Relaxed point defects in SrCa4O5 (I4/m)

Each is one defect in a periodic cell, named by the atoms that it adds and removes. Nearby atoms may have rearranged, and its site needn't be the most stable one. Unless it was free, the lattice is the bulk crystal's, which may come from another functional.

One O vacancy (Ca32O39Sr8, charge +2), relaxed in r2SCAN:
79
Lattice="-7.699 7.699 0 -7.699 -7.699 0 -7.699 0 9.7716" pbc="T T T"
Ca -6.175 -4.627 0.003
O -11.547 -3.849 0.008
O -6.892 -2.384 0
Ca -12.326 -1.525 0.002
O -10.083 -0.807 -0.001
O -5.316 0.805 0.001
Ca -3.073 1.523 0.004
O -8.503 2.383 0
O -11.549 3.848 0.008
Ca -9.224 4.625 0.003
O -8.498 -5.341 0.051
O -2.357 -0.8 0.051
O -13.038 0.799 0.051
O -6.9 5.339 0.051
O -10.651 -6.255 2.444
Ca -8.536 -5.148 2.442
Sr -11.549 -3.851 2.441
O -9.184 -2.997 2.443
Ca -14.559 -2.552 2.441
Ca -6.928 -2.296 2.441
O -4.704 -1.486 2.444
O -12.445 -1.446 2.443
Ca -9.993 -0.772 2.441
O -7.699 -0.001 2.444
Ca -12.847 0.837 2.441
Ca -5.403 0.771 2.442
O -10.695 1.484 2.443
Ca -8.471 2.293 2.441
O -13.953 2.952 2.444
O -6.215 2.996 2.443
Sr -11.548 3.849 2.442
O -9.142 4.745 2.444
Ca -10.251 6.86 2.441
O -14.599 -2.36 4.832
O -17.757 -0.8 4.832
O -13.039 0.799 4.832
O -16.197 2.358 4.833
Ca -10.772 -6.176 4.885
Ca -13.866 -4.643 4.918
O -11.547 -3.85 4.876
Ca -9.23 -3.058 4.919
O -6.893 -2.385 4.883
Ca -12.326 -1.524 4.884
O -10.083 -0.807 4.882
Sr -7.699 -0.002 4.904
O -5.315 0.804 4.884
Ca -10.756 1.531 4.919
O -8.505 2.383 4.883
Ca -13.874 3.072 4.885
O -11.548 3.848 4.876
Ca -9.223 4.626 4.885
Ca -12.34 6.165 4.918
Sr -15.398 0 4.961
Ca -13.058 -6.923 7.325
O -13.932 -4.664 7.328
Sr -11.548 -3.85 7.328
O -16.863 -3.037 7.331
O -9.163 -3.036 7.329
Ca -14.622 -2.342 7.33
O -12.362 -1.466 7.331
Ca -17.738 -0.778 7.329
Ca -10.04 -0.778 7.324
O -15.397 -0.002 7.287
Ca -13.056 0.776 7.33
O -18.434 1.464 7.331
O -10.734 1.464 7.328
Ca -16.175 2.34 7.329
Ca -8.475 2.34 7.325
O -13.933 3.034 7.33
Sr -11.549 3.849 7.327
Ca -14.62 5.357 7.325
O -12.362 6.234 7.328
O -7.699 0 7.372
Ca -16.928 -3.058 9.741
Ca -12.339 -1.533 9.74
Sr -7.698 -0.001 9.699
Ca -18.454 1.531 9.741
Ca -13.864 3.057 9.74
Sr -15.399 -0.001 9.755

One O vacancy (Ca32O39Sr8, charge +1, atomic moments summing to 0.2 μB), relaxed in r2SCAN:
79
Lattice="-7.699 7.699 0 -7.699 -7.699 0 -7.699 0 9.7716" pbc="T T T"
O -8.506 -5.326 0.022
Ca -6.176 -4.621 0.001
O -11.548 -3.85 0.004
O -6.891 -2.379 0
Ca -12.319 -1.524 0.001
O -10.077 -0.808 -0.001
O -2.372 -0.808 0.022
O -13.024 0.807 0.022
O -5.32 0.806 -0.001
Ca -3.079 1.523 0.001
O -8.505 2.378 0
O -11.549 3.849 0.004
Ca -9.223 4.619 0.001
O -6.891 5.325 0.022
O -10.711 -6.243 2.443
Ca -8.514 -5.235 2.442
Sr -11.549 -3.851 2.442
O -9.177 -3.019 2.443
Ca -14.582 -2.465 2.442
Ca -6.927 -2.308 2.441
O -12.385 -1.457 2.443
O -4.681 -1.477 2.443
Ca -10.006 -0.772 2.441
O -7.699 -0.001 2.444
Ca -12.933 0.815 2.441
Ca -5.391 0.771 2.441
O -10.717 1.476 2.443
Ca -8.471 2.306 2.442
O -13.941 3.012 2.444
O -6.222 3.017 2.444
Sr -11.547 3.849 2.442
O -9.155 4.686 2.443
Ca -10.163 6.882 2.442
Ca -10.778 -6.177 4.886
Ca -13.869 -4.635 4.907
O -11.548 -3.85 4.881
Ca -9.227 -3.066 4.906
O -14.591 -2.375 4.862
O -6.892 -2.38 4.884
Ca -12.319 -1.525 4.886
O -17.772 -0.809 4.862
O -10.077 -0.808 4.884
Sr -15.399 -0.001 4.91
Sr -7.699 -0.001 4.898
O -13.024 0.806 4.862
O -5.321 0.806 4.884
Ca -10.763 1.527 4.906
O -16.205 2.373 4.862
O -8.505 2.378 4.884
Ca -13.874 3.078 4.886
O -11.548 3.848 4.881
Ca -9.222 4.619 4.886
Ca -12.333 6.169 4.906
Ca -13.067 -6.926 7.328
O -13.931 -4.663 7.327
Sr -11.548 -3.85 7.328
O -16.865 -3.038 7.331
O -9.165 -3.038 7.327
Ca -14.624 -2.332 7.326
O -12.36 -1.468 7.331
Ca -17.729 -0.775 7.326
Ca -10.031 -0.775 7.328
O -15.397 -0.002 7.301
Ca -13.066 0.772 7.326
O -18.435 1.466 7.331
O -10.736 1.466 7.327
Ca -16.172 2.331 7.327
Ca -8.472 2.331 7.328
O -13.931 3.036 7.331
Sr -11.548 3.849 7.328
Ca -14.623 5.366 7.328
O -12.36 6.232 7.327
O -7.7 0 7.358
Sr -7.698 -0.001 9.75
Ca -16.925 -3.066 9.751
Ca -12.332 -1.529 9.752
Sr -15.398 -0.001 9.761
Ca -18.462 1.528 9.752
Ca -13.869 3.064 9.752

One Sr vacancy (Ca32O40Sr7, charge -2), relaxed in r2SCAN:
79
Lattice="-7.699 7.699 0 -7.699 -7.699 0 -7.699 0 9.7716" pbc="T T T"
O -8.56 -5.2 -0.001
Ca -6.24 -4.719 -0.001
Ca -9.256 -3.051 0
Ca -4.645 -1.561 -0.001
Ca -2.977 1.455 0
Ca -10.746 1.56 0
Ca -6.136 3.05 -0.001
Ca -9.151 4.719 -0.001
O -10.731 -6.236 2.438
Ca -8.451 -5.457 2.353
Sr -11.545 -3.85 2.427
Ca -6.935 -2.345 2.434
Ca -14.641 -2.243 2.352
O -12.362 -1.464 2.438
Ca -10.042 -0.76 2.433
O -7.697 0 2.425
Ca -13.151 0.755 2.352
Ca -5.351 0.76 2.434
Ca -8.455 2.346 2.434
O -13.932 3.034 2.438
Sr -11.546 3.849 2.427
O -9.16 4.665 2.438
Ca -9.938 6.944 2.352
O -9.177 -3.021 2.457
O -4.675 -1.482 2.455
O -15.395 0 2.533
O -10.715 1.482 2.455
O -6.214 3.021 2.454
Ca -10.771 -6.182 4.891
Ca -13.878 -4.624 4.879
O -11.545 -3.85 4.885
Ca -9.213 -3.077 4.88
O -14.584 -2.385 4.893
O -6.886 -2.386 4.875
Ca -12.318 -1.517 4.891
O -17.78 -0.811 4.894
O -10.08 -0.811 4.874
Sr -15.396 -0.001 4.909
Sr -7.695 0 4.862
O -13.01 0.809 4.894
O -5.311 0.81 4.875
Ca -10.772 1.516 4.88
O -16.204 2.385 4.894
O -8.506 2.384 4.875
Ca -13.877 3.075 4.891
O -11.544 3.85 4.885
Ca -9.211 4.623 4.891
Ca -12.319 6.181 4.879
O -7.695 0 7.238
O -13.931 -4.665 7.332
Sr -11.545 -3.85 7.343
O -16.877 -3.021 7.316
O -9.159 -3.034 7.333
Ca -14.635 -2.346 7.335
O -12.374 -1.482 7.315
Ca -17.74 -0.76 7.334
O -15.395 0 7.345
Ca -13.049 0.759 7.335
O -18.415 1.481 7.315
O -10.729 1.463 7.332
Ca -16.155 2.345 7.335
O -13.913 3.02 7.315
Sr -11.546 3.849 7.342
O -12.36 6.236 7.332
Ca -13.152 -6.944 7.416
Ca -9.938 -0.755 7.417
Ca -8.449 2.243 7.416
Ca -14.639 5.456 7.417
O -14.606 -2.39 9.77
Ca -20.114 -1.455 9.771
O -10.196 -0.865 9.77
O -17.785 -0.789 9.77
Sr -15.395 0 9.77
O -13.005 0.789 9.77
O -20.592 0.865 9.77
O -16.185 2.39 9.771
O -19.244 3.849 9.77
O -11.546 3.848 9.771
O -14.53 5.196 9.77

One Sr vacancy (Ca32O40Sr7, charge -1, atomic moments summing to 0.9 μB), relaxed in r2SCAN:
79
Lattice="-7.699 7.699 0 -7.699 -7.699 0 -7.699 0 9.7716" pbc="T T T"
Ca -6.233 -4.716 0
Ca -9.258 -3.043 0.001
Ca -4.653 -1.561 0
Ca -12.411 -1.459 0
Sr -7.695 0 -0.001
Ca -2.979 1.459 0
Ca -10.739 1.561 0.001
Ca -6.133 3.043 0
Ca -9.158 4.716 0
O -10.728 -6.239 2.439
Ca -8.464 -5.419 2.363
Sr -11.544 -3.85 2.428
Ca -6.928 -2.356 2.435
Ca -14.628 -2.281 2.364
O -12.364 -1.461 2.439
Ca -10.052 -0.768 2.435
O -7.696 -0.001 2.435
Ca -13.113 0.768 2.362
Ca -5.341 0.767 2.435
Ca -8.462 2.356 2.434
O -13.934 3.031 2.439
Sr -11.546 3.849 2.428
O -9.157 4.666 2.44
Ca -9.976 6.931 2.361
O -9.172 -3.025 2.455
O -4.671 -1.477 2.454
O -15.394 0.001 2.525
O -10.719 1.477 2.455
O -6.218 3.025 2.453
Ca -10.77 -6.179 4.891
Ca -13.875 -4.624 4.881
O -11.546 -3.85 4.884
Ca -9.217 -3.076 4.882
O -14.586 -2.379 4.888
O -6.889 -2.38 4.88
Ca -12.319 -1.52 4.89
O -17.774 -0.809 4.888
O -10.074 -0.809 4.879
Sr -15.396 -0.001 4.912
Sr -7.695 0.001 4.859
O -13.017 0.808 4.889
O -5.316 0.808 4.88
Ca -10.772 1.52 4.882
O -16.201 2.379 4.888
O -8.504 2.378 4.88
Ca -13.873 3.075 4.889
O -11.545 3.85 4.884
Ca -9.215 4.624 4.89
Ca -12.32 6.178 4.881
O -7.696 -0.001 7.245
O -13.933 -4.667 7.331
Sr -11.545 -3.849 7.34
O -16.873 -3.025 7.318
O -9.156 -3.032 7.333
Ca -14.628 -2.356 7.334
O -12.371 -1.477 7.317
Ca -17.75 -0.767 7.333
O -15.396 0 7.336
Ca -13.039 0.767 7.333
O -18.419 1.477 7.318
O -10.727 1.461 7.333
Ca -16.162 2.355 7.333
O -13.918 3.024 7.317
Sr -11.546 3.849 7.34
O -12.362 6.238 7.332
Ca -13.113 -6.931 7.406
Ca -9.978 -0.768 7.406
Ca -8.463 2.282 7.403
Ca -14.627 5.418 7.404
O -16.255 -5.202 9.77
O -14.606 -2.387 9.77
O -10.194 -0.863 9.77
O -17.78 -0.791 9.771
O -13.008 0.79 9.769
O -20.595 0.862 9.77
O -16.184 2.387 9.77
O -19.244 3.849 9.77
O -11.545 3.849 9.77
O -14.534 5.202 9.77

One Ca vacancy (Ca31O40Sr8, charge -2), loosely relaxed in r2SCAN:
79
Lattice="-7.699 7.699 0 -7.699 -7.699 0 -7.699 0 9.7716" pbc="T T T"
Sr -7.631 -7.567 -0.001
Ca -9.127 -3.111 -0.001
Ca -4.645 -1.591 0
Ca -10.826 1.57 -0.001
Ca -6.174 3.089 0.001
O -11.313 3.933 -0.001
Ca -8.424 -5.358 2.391
Sr -11.535 -3.862 2.43
O -9.161 -3.045 2.44
Ca -6.911 -2.391 2.381
Ca -14.619 -2.308 2.421
O -4.664 -1.48 2.435
Ca -10.021 -0.77 2.428
O -15.396 0.003 2.432
Ca -13.08 0.809 2.392
Ca -5.381 0.758 2.426
O -10.749 1.471 2.432
Ca -8.49 2.346 2.427
O -6.233 3.041 2.417
Sr -11.63 3.823 2.376
Ca -10.026 6.924 2.421
O -10.755 -6.243 2.468
O -12.347 -1.478 2.471
O -7.711 0.016 2.454
O -9.169 4.672 2.465
O -13.945 3.02 2.664
Ca -13.879 -4.617 4.848
O -14.591 -2.361 4.85
O -8.534 2.374 4.85
Ca -10.783 -6.176 4.884
O -11.528 -3.847 4.889
Ca -9.222 -3.081 4.901
O -6.891 -2.363 4.912
Ca -12.321 -1.534 4.888
O -17.774 -0.812 4.886
O -10.076 -0.81 4.882
Sr -15.394 0.009 4.883
Sr -7.695 0.006 4.889
O -13.011 0.784 4.911
O -5.315 0.787 4.852
Ca -10.782 1.526 4.884
O -16.236 2.376 4.913
Ca -13.879 3.078 4.925
O -11.529 3.854 4.876
Ca -9.221 4.616 4.871
Ca -12.322 6.168 4.884
O -13.945 -4.68 7.108
O -16.859 -3.045 7.331
O -9.166 -3.026 7.305
O -12.363 -1.479 7.337
Ca -17.718 -0.77 7.34
Ca -10.026 -0.776 7.348
O -15.41 0.018 7.317
O -7.698 0.005 7.337
Ca -13.081 0.76 7.335
O -18.447 1.471 7.336
O -10.755 1.455 7.299
Ca -16.188 2.347 7.337
Sr -11.533 3.837 7.336
Ca -14.617 5.394 7.339
O -12.345 6.22 7.3
Ca -13.081 -6.892 7.372
Sr -11.628 -3.875 7.391
Ca -14.61 -2.391 7.381
Ca -8.426 2.342 7.373
O -13.931 3.044 7.356
O -16.414 -5.361 9.768
O -14.621 -2.245 9.768
Ca -19.988 -1.546 9.771
O -17.756 -0.825 9.77
O -10.063 -0.782 9.77
Sr -15.418 0.031 9.77
O -20.623 0.638 9.768
O -13.045 0.804 9.766
Ca -10.818 1.502 9.77
O -16.19 2.405 9.768
O -11.582 3.839 9.769
Ca -16.877 4.667 9.771
O -14.566 5.35 9.767

One Ca vacancy (Ca31O40Sr8, charge -1, atomic moments summing to 0.9 μB), relaxed in r2SCAN:
79
Lattice="-7.699 7.699 0 -7.699 -7.699 0 -7.699 0 9.7716" pbc="T T T"
Sr -7.641 -7.564 0
Ca -9.169 -3.117 0.001
Ca -12.292 -1.562 0
Ca -4.611 -1.578 0
Ca -3.118 1.499 0
Ca -10.815 1.565 0.001
Ca -6.168 3.085 -0.001
Ca -9.166 4.677 0
Ca -8.436 -5.358 2.398
Sr -11.532 -3.859 2.441
O -9.161 -3.04 2.438
Ca -6.915 -2.386 2.428
Ca -14.619 -2.303 2.431
O -4.665 -1.482 2.429
Ca -10.023 -0.772 2.432
O -15.394 0.005 2.436
O -7.707 0.004 2.445
Ca -13.08 0.809 2.411
Ca -5.384 0.753 2.437
O -10.744 1.469 2.433
Ca -8.489 2.342 2.443
O -6.231 3.04 2.411
Sr -11.624 3.822 2.383
Ca -10.021 6.925 2.428
O -10.758 -6.242 2.462
O -12.349 -1.475 2.46
O -9.164 4.666 2.455
O -13.948 3.027 2.665
Ca -13.879 -4.622 4.834
Ca -10.78 -6.173 4.887
O -11.535 -3.844 4.891
Ca -9.228 -3.08 4.903
O -14.59 -2.368 4.859
O -6.891 -2.368 4.906
Ca -12.319 -1.528 4.886
O -17.776 -0.81 4.882
O -10.076 -0.809 4.879
Sr -15.396 0.006 4.882
Sr -7.696 0.006 4.889
O -13.013 0.792 4.906
O -5.314 0.792 4.859
Ca -10.78 1.527 4.887
O -16.228 2.378 4.907
O -8.529 2.377 4.856
Ca -13.876 3.078 4.936
O -11.535 3.855 4.874
Ca -9.228 4.619 4.87
Ca -12.319 6.171 4.885
O -13.948 -4.672 7.104
O -16.86 -3.04 7.335
O -9.164 -3.032 7.318
Ca -14.614 -2.385 7.337
O -12.364 -1.481 7.343
Ca -17.722 -0.771 7.328
Ca -10.021 -0.774 7.333
O -15.407 0.004 7.324
O -7.696 0.007 7.334
Ca -13.082 0.754 7.327
O -18.443 1.47 7.339
O -10.759 1.458 7.309
Ca -16.189 2.342 7.321
Sr -11.532 3.841 7.323
Ca -14.619 5.397 7.333
O -12.349 6.224 7.312
Ca -13.08 -6.89 7.354
Sr -11.624 -3.876 7.382
Ca -8.434 2.342 7.366
O -13.931 3.041 7.358
O -16.414 -5.352 9.769
O -14.625 -2.24 9.769
O -17.757 -0.822 9.767
O -10.06 -0.787 9.766
Sr -15.419 0.045 9.77
O -20.619 0.642 9.768
O -13.041 0.793 9.77
O -16.195 2.384 9.768
O -11.579 3.845 9.769
O -19.008 3.931 9.769
O -14.568 5.344 9.768

One interstitial O atom (Ca32O41Sr8, charge -2), relaxed in r2SCAN:
81
Lattice="-7.699 7.699 0 -7.699 -7.699 0 -7.699 0 9.7716" pbc="T T T"
O -8.503 -5.293 0.006
Ca -6.173 -4.63 0.014
O -11.494 -3.848 0.011
Ca -9.22 -3.072 0.006
Sr -7.698 0.004 0.001
Ca -10.766 1.539 0.007
Sr -7.72 7.655 0.056
O -8.593 6.017 1.299
Ca -8.459 -5.332 2.444
Sr -11.569 -3.84 2.435
O -9.175 -3.01 2.448
Ca -6.908 -2.32 2.436
O -12.36 -1.47 2.435
O -4.654 -1.458 2.433
Ca -10.036 -0.782 2.438
O -7.68 -0.043 2.447
Ca -13.062 0.796 2.445
Ca -5.362 0.774 2.434
O -10.736 1.431 2.427
O -6.216 2.998 2.442
O -13.907 3.117 2.433
O -10.754 -6.201 2.45
Ca -14.714 -2.395 2.463
Ca -8.467 2.256 2.475
Sr -11.511 3.857 2.451
Ca -10.032 6.946 2.477
O -15.246 0.345 2.578
O -9.245 4.232 2.872
O -10.087 -0.805 4.843
Ca -10.773 -6.164 4.884
Ca -13.891 -4.635 4.893
O -11.558 -3.85 4.879
Ca -9.227 -3.071 4.873
O -14.589 -2.389 4.928
O -6.881 -2.388 4.857
Ca -12.342 -1.517 4.86
O -17.772 -0.793 4.917
Sr -15.389 -0.001 4.885
Sr -7.687 -0.022 4.893
O -12.987 0.808 4.904
O -5.311 0.81 4.881
Ca -10.763 1.553 4.878
O -16.231 2.402 4.913
Ca -13.873 3.067 4.868
O -11.613 3.85 4.927
Ca -12.304 6.168 4.879
O -8.46 2.299 5.008
Ca -9.231 4.569 4.989
Ca -13.08 -6.926 7.346
O -13.919 -4.655 7.335
Sr -11.55 -3.834 7.318
O -9.167 -3.028 7.259
Ca -14.63 -2.325 7.334
O -12.404 -1.486 7.266
Ca -17.716 -0.76 7.33
Ca -10.04 -0.734 7.276
O -15.398 0.009 7.341
O -7.68 -0.01 7.322
Ca -13.06 0.771 7.316
O -18.437 1.485 7.328
O -10.753 1.529 7.269
Ca -16.166 2.332 7.315
O -13.932 2.992 7.282
Ca -14.601 5.378 7.294
O -12.308 6.272 7.267
O -16.874 -3.041 7.392
Ca -8.465 2.291 7.368
Sr -11.583 3.872 7.352
O -10.312 -0.628 9.47
O -14.322 5.234 9.507
Ca -12.327 -1.501 9.743
Ca -16.931 4.627 9.68
O -11.559 -3.845 9.757
O -14.594 -2.379 9.761
Ca -20.008 -1.517 9.764
O -17.761 -0.79 9.763
O -20.683 0.825 9.759
O -13.052 0.829 9.77
Ca -10.783 1.539 9.75
O -16.199 2.369 9.753
Ca -13.872 3.072 9.752

One interstitial O atom (Ca32O41Sr8, charge -1, atomic moments summing to 0.9 μB), relaxed in r2SCAN:
81
Lattice="-7.699 7.699 0 -7.699 -7.699 0 -7.699 0 9.7716" pbc="T T T"
O -8.492 -5.319 0.015
Ca -6.165 -4.64 0.011
Ca -9.212 -3.076 0.011
Sr -7.8 7.567 0.087
O -9.002 5.708 1.458
O -10.757 -6.147 2.45
Ca -8.44 -5.337 2.436
Sr -11.566 -3.815 2.427
O -9.153 -3.014 2.435
Ca -14.721 -2.363 2.434
Ca -6.885 -2.318 2.432
O -12.375 -1.453 2.432
Ca -10.034 -0.777 2.43
O -7.671 -0.034 2.444
Ca -13.069 0.804 2.432
Ca -5.377 0.798 2.435
O -10.722 1.463 2.418
Ca -8.432 2.216 2.446
O -6.213 3.022 2.425
O -13.867 3.101 2.436
Sr -11.421 3.919 2.418
O -4.636 -1.426 2.453
O -15.314 0.204 2.515
Ca -10.107 7.089 2.592
O -9.067 4.255 2.918
O -10.081 -0.796 4.829
Ca -10.788 -6.124 4.911
Ca -13.902 -4.619 4.881
O -11.555 -3.839 4.867
Ca -9.214 -3.068 4.852
O -14.573 -2.37 4.929
O -6.868 -2.382 4.866
Ca -12.334 -1.508 4.857
O -17.778 -0.78 4.938
Sr -15.376 0.001 4.888
Sr -7.686 -0.02 4.898
O -12.996 0.82 4.891
O -5.313 0.823 4.88
Ca -10.762 1.561 4.86
O -16.21 2.391 4.884
Ca -13.842 3.083 4.857
O -11.566 3.873 4.896
Ca -12.318 6.181 4.899
O -8.474 2.312 4.993
Ca -9.206 4.594 5.051
O -9.163 -3.038 7.212
O -13.925 -4.655 7.329
Sr -11.576 -3.835 7.291
Ca -14.607 -2.322 7.348
O -12.375 -1.467 7.289
Ca -17.724 -0.751 7.347
Ca -10.039 -0.729 7.252
O -15.392 0.009 7.331
O -7.679 -0.014 7.346
Ca -13.053 0.78 7.314
O -18.435 1.491 7.328
O -10.752 1.526 7.264
Ca -16.149 2.3 7.277
O -13.925 3.022 7.3
Sr -11.561 3.868 7.338
Ca -14.599 5.379 7.297
O -12.333 6.257 7.298
Ca -13.098 -6.925 7.356
O -16.859 -3.03 7.405
Ca -8.457 2.283 7.378
O -10.209 -0.608 9.482
Ca -16.933 4.52 9.52
O -14.457 5.271 9.614
O -11.531 -3.862 9.731
Ca -10.78 1.564 9.741
O -16.197 2.346 9.741
O -19.224 -3.83 9.766
O -14.561 -2.38 9.768
Ca -20.031 -1.516 9.767
Ca -12.273 -1.493 9.753
O -17.771 -0.797 9.768
Sr -15.382 -0.017 9.761
O -20.725 0.805 9.762
O -13.032 0.826 9.769
Ca -18.481 1.517 9.77
Ca -13.865 3.075 9.754

One interstitial Sr atom (Ca32O40Sr9, charge +2), loosely relaxed in r2SCAN:
81
Lattice="-7.699 7.699 0 -7.699 -7.699 0 -7.699 0 9.7716" pbc="T T T"
O -8.524 -5.297 0.008
Ca -6.165 -4.616 0.032
O -11.561 -3.841 0.026
Ca -9.23 -3.083 0.033
O -6.872 -2.402 0.009
Ca -4.603 -1.527 0.01
O -10.066 -0.777 0.007
O -13.029 0.776 0.008
Ca -3.094 1.525 0.011
O -11.533 3.84 0.026
Ca -14.496 -1.938 2.07
Ca -8.6 1.938 2.07
O -6.204 2.928 2.297
O -9.189 4.768 2.301
Ca -8.472 -5.357 2.441
Ca -6.922 -2.343 2.442
O -12.35 -1.452 2.421
Ca -10.054 -0.85 2.44
O -7.714 -0.062 2.406
O -15.382 0.062 2.406
Ca -5.353 0.743 2.418
Ca -13.04 0.849 2.441
O -10.745 1.451 2.422
Ca -10.042 6.955 2.416
O -10.745 -6.231 2.454
Sr -11.552 -3.87 2.45
O -9.179 -3.051 2.452
O -4.65 -1.469 2.454
O -13.915 3.051 2.451
Sr -11.541 3.869 2.451
Sr -7.694 3.848 3.663
Ca -10.697 -6.206 4.886
O -11.484 -3.865 4.921
Ca -9.204 -3.076 4.886
O -6.9 -2.368 4.876
Ca -12.29 -1.505 4.909
O -17.795 -0.804 4.904
O -10.078 -0.804 4.873
Sr -15.376 -0.008 4.876
Sr -7.718 0.008 4.876
O -13.017 0.802 4.874
O -5.299 0.802 4.906
Ca -10.804 1.503 4.91
O -16.194 2.366 4.876
Ca -13.89 3.076 4.885
O -11.609 3.864 4.921
Ca -12.397 6.205 4.886
O -14.475 -2.359 5.029
O -8.62 2.358 5.027
Ca -13.482 -4.752 5.258
Ca -9.612 4.751 5.257
O -9.145 -3.023 7.319
O -12.342 -1.474 7.343
Ca -10.021 -0.754 7.316
O -15.406 -0.014 7.3
O -7.688 0.013 7.3
Ca -13.073 0.753 7.318
O -18.47 1.48 7.319
O -10.752 1.473 7.343
Ca -16.163 2.317 7.295
O -13.949 3.022 7.318
Ca -14.63 5.381 7.296
O -12.324 6.218 7.319
Ca -13.072 -6.986 7.387
O -13.891 -4.681 7.42
Sr -11.461 -3.807 7.401
O -16.901 -3.019 7.42
Ca -14.603 -2.326 7.378
Ca -17.721 -0.715 7.385
Ca -8.491 2.325 7.377
Sr -11.634 3.806 7.401
Ca -19.96 -1.525 9.712
Sr -15.353 -0.087 9.698
Sr -7.742 0.086 9.698
Ca -18.534 1.524 9.713
O -16.229 2.343 9.679
Ca -13.873 3.055 9.72
Ca -16.92 4.642 9.722
O -14.567 5.354 9.68
O -10.074 -0.797 9.756
O -13.021 0.795 9.757

One interstitial Sr atom (Ca32O40Sr9, charge +1, atomic moments summing to 0.5 μB), loosely relaxed in r2SCAN:
81
Lattice="-7.699 7.699 0 -7.699 -7.699 0 -7.699 0 9.7716" pbc="T T T"
O -8.531 -5.298 0.021
Ca -6.167 -4.623 0.031
O -11.545 -3.841 0.015
Ca -9.229 -3.079 0.034
O -6.866 -2.402 0.021
Ca -4.6 -1.52 0.015
O -10.072 -0.778 0.007
O -13.022 0.776 0.012
Ca -3.098 1.519 0.017
O -11.548 3.841 0.016
Ca -14.498 -1.978 2.079
Ca -8.597 1.976 2.085
O -6.176 2.999 2.234
O -9.209 4.702 2.251
Ca -8.472 -5.365 2.445
Sr -11.553 -3.868 2.447
O -9.175 -3.049 2.449
Ca -6.924 -2.334 2.448
O -12.344 -1.448 2.421
Ca -10.05 -0.838 2.444
O -7.726 -0.061 2.392
O -15.374 0.055 2.395
Ca -13.044 0.836 2.446
Ca -5.373 0.775 2.434
O -10.752 1.448 2.419
O -13.919 3.048 2.449
Sr -11.539 3.867 2.448
Ca -10.027 6.925 2.426
O -10.741 -6.243 2.455
O -4.654 -1.457 2.45
Sr -7.687 3.844 3.68
Ca -10.701 -6.21 4.884
O -11.466 -3.871 4.913
Ca -9.199 -3.07 4.884
O -6.903 -2.355 4.871
Ca -12.287 -1.518 4.911
O -17.807 -0.804 4.918
O -10.076 -0.796 4.874
Sr -15.373 -0.053 4.866
Sr -7.72 0.059 4.865
O -13.02 0.797 4.879
O -5.278 0.795 4.926
Ca -10.81 1.516 4.915
O -16.19 2.356 4.873
Ca -13.895 3.072 4.88
O -11.629 3.871 4.915
Ca -12.392 6.208 4.883
O -14.428 -2.385 5.088
O -8.677 2.394 5.091
Ca -13.494 -4.746 5.247
Ca -9.597 4.732 5.246
O -9.151 -3.03 7.307
Ca -10.014 -0.754 7.315
O -15.407 -0.017 7.299
O -7.689 0.017 7.297
Ca -13.079 0.751 7.319
O -18.462 1.481 7.323
Ca -16.16 2.312 7.287
O -13.945 3.027 7.301
Ca -14.634 5.389 7.287
O -12.332 6.216 7.323
Ca -13.069 -6.981 7.387
O -13.896 -4.692 7.431
Sr -11.474 -3.814 7.389
O -16.897 -3.006 7.429
Ca -14.595 -2.333 7.392
O -12.328 -1.467 7.354
Ca -17.725 -0.721 7.382
O -10.768 1.464 7.359
Ca -8.5 2.33 7.393
Sr -11.621 3.811 7.389
Ca -19.968 -1.53 9.715
Sr -15.36 -0.082 9.699
Sr -7.735 0.08 9.698
Ca -18.524 1.528 9.718
O -16.217 2.335 9.666
Ca -13.873 3.069 9.702
Ca -16.92 4.632 9.709
O -14.576 5.364 9.662
O -10.069 -0.8 9.757
O -13.027 0.799 9.759

One interstitial Ca atom (Ca33O40Sr8, charge +2), relaxed in r2SCAN:
81
Lattice="-7.699 7.699 0 -7.699 -7.699 0 -7.699 0 9.7716" pbc="T T T"
Ca -6.166 -4.611 0.019
O -11.569 -3.846 0.03
Ca -9.229 -3.089 0.02
Ca -4.608 -1.529 0.006
O -10.068 -0.792 0.002
O -2.375 -0.808 0
O -13.027 0.791 0.004
O -5.322 0.807 0.001
Ca -3.089 1.527 0.007
O -11.525 3.845 0.031
Ca -14.499 -1.974 2.132
Ca -8.595 1.974 2.133
O -10.744 -6.234 2.449
Ca -8.469 -5.356 2.439
O -9.184 -3.052 2.449
Ca -6.926 -2.345 2.44
O -12.346 -1.452 2.421
O -4.652 -1.466 2.449
Ca -10.054 -0.842 2.438
O -7.712 -0.055 2.404
O -15.382 0.053 2.403
Ca -13.04 0.841 2.439
Ca -5.357 0.751 2.429
O -10.748 1.452 2.422
O -6.248 2.975 2.385
O -13.911 3.051 2.447
O -9.147 4.724 2.387
Ca -10.038 6.947 2.428
Sr -11.557 -3.871 2.455
Sr -11.538 3.87 2.455
Ca -7.697 3.849 3.663
Ca -10.706 -6.205 4.889
O -11.493 -3.863 4.922
Ca -9.202 -3.08 4.89
O -14.521 -2.402 4.944
O -6.901 -2.364 4.879
Ca -12.298 -1.508 4.899
O -17.795 -0.799 4.905
O -10.08 -0.806 4.877
Sr -15.376 -0.011 4.869
Sr -7.718 0.01 4.871
O -13.014 0.804 4.879
O -5.299 0.797 4.906
Ca -10.796 1.507 4.9
O -16.194 2.362 4.879
O -8.574 2.401 4.941
Ca -13.891 3.079 4.888
O -11.6 3.863 4.922
Ca -12.389 6.203 4.889
Ca -13.52 -4.749 5.194
Ca -9.574 4.748 5.194
O -9.15 -3.028 7.334
O -12.353 -1.475 7.327
Ca -10.02 -0.759 7.32
O -15.401 -0.022 7.295
O -7.693 0.021 7.295
Ca -13.074 0.757 7.321
O -18.454 1.478 7.324
O -10.74 1.474 7.328
Ca -16.158 2.319 7.307
O -13.944 3.027 7.332
Ca -14.636 5.379 7.308
O -12.339 6.219 7.324
Ca -13.065 -6.974 7.38
O -13.894 -4.675 7.386
Sr -11.472 -3.816 7.397
O -16.898 -3.025 7.387
Ca -14.608 -2.332 7.357
Ca -17.728 -0.727 7.379
Ca -8.486 2.331 7.354
Sr -11.622 3.815 7.395
Ca -19.972 -1.519 9.719
Sr -15.362 -0.075 9.702
Sr -7.733 0.074 9.701
Ca -18.521 1.518 9.719
O -16.222 2.347 9.712
Ca -13.879 3.061 9.743
Ca -16.914 4.637 9.744
O -14.572 5.352 9.712
O -16.218 -5.302 9.766
O -14.576 -2.398 9.767
